Relaxed structures from a DFT study of the etch step (*Si)(*SiH)2SiH + CF2(g) → (*SiH)2SiH-CF2-*Si (CF2 inserting into the Si-Si back bond) on Si(110), with one H on each top Si atom

They can include metastable forms, forms that only their symmetry keeps from distorting, and reference structures, such as a clean host or a free molecule. Many lattices were held, and may come from another functional. Learned potentials proposed many of the starting structures, and made any amorphous part.

A slab (1 C, 2 F, 24 H and 60 Si atoms), relaxed in r2SCAN+rVV10 with the first 24 atoms held:
87
Lattice="11.531 0 0 0 10.8715 0 0 0 25" pbc="T T F"
H 0 0.874 6
H 3.844 0.874 6
H 7.687 0.874 6
H 1.922 3.203 6
H 5.766 3.203 6
H 9.609 3.203 6
H 0 6.309 6
H 3.844 6.309 6
H 7.687 6.309 6
H 1.922 8.639 6
H 5.766 8.639 6
H 9.609 8.639 6
Si 0 0 7.214
Si 3.844 0 7.214
Si 7.687 0 7.214
Si 1.922 4.077 7.214
Si 5.766 4.077 7.214
Si 9.609 4.077 7.214
Si 0 5.436 7.214
Si 3.844 5.436 7.214
Si 7.687 5.436 7.214
Si 1.922 9.513 7.214
Si 5.766 9.513 7.214
Si 9.609 9.513 7.214
Si 0 1.36 9.127
Si 3.844 1.361 9.125
Si 7.688 1.361 9.126
Si 1.922 2.718 9.128
Si 5.766 2.718 9.127
Si 9.61 2.718 9.128
Si 0 6.795 9.127
Si 3.844 6.795 9.126
Si 7.688 6.795 9.127
Si 1.921 8.153 9.127
Si 5.766 8.152 9.124
Si 9.609 8.153 9.127
Si 0 -0.001 11.044
Si 7.688 0 11.042
Si 1.923 4.078 11.045
Si 5.767 4.078 11.045
Si 9.608 4.078 11.046
Si 0 5.435 11.045
Si 3.845 5.437 11.046
Si 7.687 5.438 11.046
Si 1.922 9.512 11.045
Si 5.767 9.513 11.039
Si 9.609 9.513 11.044
Si 3.845 10.869 11.038
Si 0 1.36 12.961
Si 3.847 1.359 12.954
Si 7.687 1.354 12.963
Si 1.923 2.715 12.961
Si 5.768 2.717 12.961
Si 9.608 2.715 12.962
Si 0 6.796 12.962
Si 3.849 6.799 12.963
Si 7.684 6.801 12.964
Si 1.924 8.152 12.963
Si 5.766 8.167 12.963
Si 9.609 8.155 12.964
Si 1.924 4.085 14.868
Si 5.767 4.084 14.87
Si 9.609 4.086 14.869
Si 0.001 5.425 14.868
Si 3.846 5.427 14.869
Si 7.688 5.428 14.871
Si 1.921 9.521 14.871
Si 5.77 9.521 14.887
Si 9.61 9.523 14.872
Si 0 10.864 14.869
Si 3.844 10.859 14.861
Si 7.689 10.866 14.879
H 0.003 0.865 16.083
H 3.815 0.893 16.054
H 7.706 0.884 16.079
H 1.925 3.215 16.083
H 5.765 3.211 16.084
H 9.609 3.216 16.085
H 0.003 6.296 16.083
H 3.843 6.295 16.086
H 7.687 6.296 16.087
H 5.761 8.605 16.064
H 1.926 8.653 16.088
H 9.614 8.651 16.086
C 5.404 0.073 18.034
F 5.493 1.321 18.411
F 4.333 10.494 18.634

A slab (1 C, 2 F, 24 H and 60 Si atoms), relaxed in r2SCAN+rVV10 with the first 24 atoms held:
87
Lattice="11.531 0 0 0 10.8715 0 0 0 25" pbc="T T F"
H 0 0.874 6
H 3.844 0.874 6
H 7.687 0.874 6
H 1.922 3.203 6
H 5.766 3.203 6
H 9.609 3.203 6
H 0 6.309 6
H 3.844 6.309 6
H 7.687 6.309 6
H 1.922 8.639 6
H 5.766 8.639 6
H 9.609 8.639 6
Si 0 0 7.214
Si 3.844 0 7.214
Si 7.687 0 7.214
Si 1.922 4.077 7.214
Si 5.766 4.077 7.214
Si 9.609 4.077 7.214
Si 0 5.436 7.214
Si 3.844 5.436 7.214
Si 7.687 5.436 7.214
Si 1.922 9.513 7.214
Si 5.766 9.513 7.214
Si 9.609 9.513 7.214
Si 0 1.36 9.127
Si 3.843 1.359 9.126
Si 7.688 1.359 9.126
Si 1.921 2.718 9.128
Si 5.766 2.715 9.121
Si 9.61 2.718 9.128
Si 0 6.795 9.127
Si 3.843 6.796 9.127
Si 7.688 6.796 9.126
Si 1.921 8.153 9.127
Si 5.766 8.153 9.127
Si 9.61 8.153 9.127
Si 0 0 11.045
Si 1.921 4.079 11.045
Si 5.765 4.082 11.03
Si 9.61 4.079 11.046
Si 0 5.438 11.047
Si 3.843 5.438 11.045
Si 7.688 5.438 11.045
Si 1.921 9.511 11.045
Si 5.765 9.512 11.046
Si 9.611 9.512 11.045
Si 3.842 10.869 11.042
Si 7.689 10.869 11.042
Si 5.765 2.704 12.932
Si 0 1.359 12.964
Si 3.839 1.356 12.958
Si 7.691 1.356 12.958
Si 1.921 2.719 12.963
Si 9.609 2.719 12.963
Si 0 6.796 12.967
Si 3.844 6.799 12.964
Si 7.687 6.8 12.963
Si 1.921 8.156 12.967
Si 5.765 8.159 12.969
Si 9.61 8.157 12.967
Si 5.766 4.098 14.809
Si 3.845 0.002 14.876
Si 7.686 0.002 14.876
Si 1.92 4.08 14.876
Si 9.61 4.082 14.876
Si 0 5.425 14.876
Si 3.84 5.425 14.873
Si 7.691 5.426 14.871
Si 1.925 9.528 14.874
Si 5.766 9.531 14.877
Si 9.606 9.527 14.874
Si 0 10.865 14.874
H 0 0.869 16.085
H 3.846 0.885 16.081
H 7.684 0.884 16.082
H 1.923 3.207 16.088
H 5.77 3.168 16.056
H 9.604 3.209 16.089
H 0 6.297 16.089
H 3.868 6.287 16.093
H 7.662 6.288 16.09
H 1.926 8.654 16.087
H 5.765 8.657 16.089
H 9.606 8.653 16.086
C 5.729 2.886 17.739
F 4.619 3.515 18.097
F 6.7 3.678 18.167

A slab (1 C, 2 F, 24 H and 60 Si atoms), relaxed in r2SCAN+rVV10 with the first 24 atoms held:
87
Lattice="11.531 0 0 0 10.8715 0 0 0 25" pbc="T T F"
H 0 0.874 6
H 3.844 0.874 6
H 7.687 0.874 6
H 1.922 3.203 6
H 5.766 3.203 6
H 9.609 3.203 6
H 0 6.309 6
H 3.844 6.309 6
H 7.687 6.309 6
H 1.922 8.639 6
H 5.766 8.639 6
H 9.609 8.639 6
Si 0 0 7.214
Si 3.844 0 7.214
Si 7.687 0 7.214
Si 1.922 4.077 7.214
Si 5.766 4.077 7.214
Si 9.609 4.077 7.214
Si 0 5.436 7.214
Si 3.844 5.436 7.214
Si 7.687 5.436 7.214
Si 1.922 9.513 7.214
Si 5.766 9.513 7.214
Si 9.609 9.513 7.214
Si 0 1.36 9.127
Si 3.843 1.36 9.125
Si 7.687 1.361 9.124
Si 1.921 2.719 9.128
Si 5.764 2.718 9.127
Si 9.609 2.718 9.128
Si 0 6.795 9.126
Si 3.843 6.795 9.127
Si 7.687 6.795 9.126
Si 1.921 8.153 9.127
Si 5.765 8.153 9.126
Si 9.609 8.153 9.127
Si -0.001 -0.001 11.044
Si 3.842 -0.001 11.04
Si 1.921 4.079 11.045
Si 5.763 4.078 11.044
Si 9.607 4.079 11.045
Si 3.843 5.438 11.045
Si 7.684 5.437 11.045
Si 11.529 5.436 11.044
Si 1.921 9.512 11.044
Si 5.764 9.514 11.042
Si 9.608 9.512 11.045
Si 7.686 10.87 11.037
Si 3.841 1.356 12.959
Si 7.684 1.362 12.95
Si 11.529 1.359 12.961
Si 1.921 2.717 12.962
Si 5.761 2.717 12.96
Si 9.608 2.717 12.961
Si 3.846 6.799 12.964
Si 7.681 6.798 12.963
Si 11.53 6.795 12.962
Si 1.921 8.153 12.963
Si 5.764 8.165 12.967
Si 9.606 8.152 12.963
Si 3.837 0 14.876
Si 1.921 4.085 14.87
Si 5.764 4.082 14.871
Si 9.606 4.086 14.869
Si 3.843 5.426 14.87
Si 7.684 5.427 14.87
Si 11.529 5.426 14.869
Si 1.922 9.522 14.871
Si 5.759 9.532 14.883
Si 9.609 9.521 14.87
Si -0.001 10.862 14.87
Si 7.688 10.864 14.856
H 7.715 0.896 16.049
H -0.001 0.863 16.083
H 3.816 0.889 16.073
H 1.92 3.215 16.085
H 5.765 3.207 16.083
H 9.606 3.215 16.084
H 3.843 6.296 16.086
H 7.685 6.296 16.086
H 11.528 6.297 16.083
H 5.77 8.638 16.079
H 1.921 8.651 16.085
H 9.601 8.655 16.088
C 6.188 0.139 18.067
F 7.106 10.158 18.447
F 6.481 1.244 18.7

A slab (1 C, 2 F, 24 H and 60 Si atoms), relaxed in r2SCAN+rVV10 with the first 24 atoms held:
87
Lattice="11.531 0 0 0 10.8715 0 0 0 25" pbc="T T F"
H 0 0.874 6
H 3.844 0.874 6
H 7.687 0.874 6
H 1.922 3.203 6
H 5.766 3.203 6
H 9.609 3.203 6
H 0 6.309 6
H 3.844 6.309 6
H 7.687 6.309 6
H 1.922 8.639 6
H 5.766 8.639 6
H 9.609 8.639 6
Si 0 0 7.214
Si 3.844 0 7.214
Si 7.687 0 7.214
Si 1.922 4.077 7.214
Si 5.766 4.077 7.214
Si 9.609 4.077 7.214
Si 0 5.436 7.214
Si 3.844 5.436 7.214
Si 7.687 5.436 7.214
Si 1.922 9.513 7.214
Si 5.766 9.513 7.214
Si 9.609 9.513 7.214
Si 0 1.38 9.11
Si 3.848 1.364 9.126
Si 7.684 1.364 9.126
Si 1.929 2.718 9.121
Si 9.602 2.718 9.121
Si 0 6.785 9.123
Si 3.849 6.789 9.13
Si 7.682 6.789 9.13
Si 1.918 8.147 9.12
Si 9.613 8.147 9.119
Si 5.766 8.153 9.122
Si 5.766 2.727 9.164
Si 3.833 0.001 11.036
Si 7.699 0 11.036
Si 0 0.056 11.036
Si 1.932 4.057 11.048
Si 9.599 4.058 11.048
Si 0 5.396 11.02
Si 3.844 5.42 11.048
Si 7.686 5.42 11.047
Si 1.898 9.543 11.005
Si 5.766 9.536 11.018
Si 9.635 9.543 11.005
Si 5.765 4.06 11.139
Si 0.001 6.763 12.908
Si 3.823 6.858 12.889
Si 7.71 6.859 12.888
Si 1.88 8.159 12.882
Si 5.766 8.173 12.911
Si 9.653 8.158 12.882
Si 3.817 1.285 13.003
Si 7.715 1.285 13.003
Si 0 1.412 12.974
Si 5.766 2.6 13.036
Si 1.954 2.734 12.995
Si 9.577 2.734 12.994
Si 0.001 5.438 14.844
Si 1.861 9.453 14.817
Si 9.671 9.452 14.817
Si 0 10.865 14.832
C 5.768 3.217 14.927
Si 1.964 4.149 14.883
Si 9.568 4.15 14.882
Si 3.68 5.774 14.942
Si 7.852 5.775 14.94
Si 5.766 9.449 14.869
Si 3.801 10.731 14.894
Si 7.731 10.73 14.894
F 4.668 2.6 15.54
F 6.869 2.601 15.538
Si 5.766 4.988 15.613
H 3.263 6.797 15.943
H 8.269 6.799 15.941
H 0 6.342 16.034
H 5.765 8.512 16.036
H 1.759 8.584 16.025
H 9.774 8.584 16.026
H 0 0.82 16.078
H 1.975 3.315 16.12
H 9.557 3.316 16.119
H 3.703 0.599 16.179
H 7.828 0.598 16.178
H 5.767 4.769 17.087
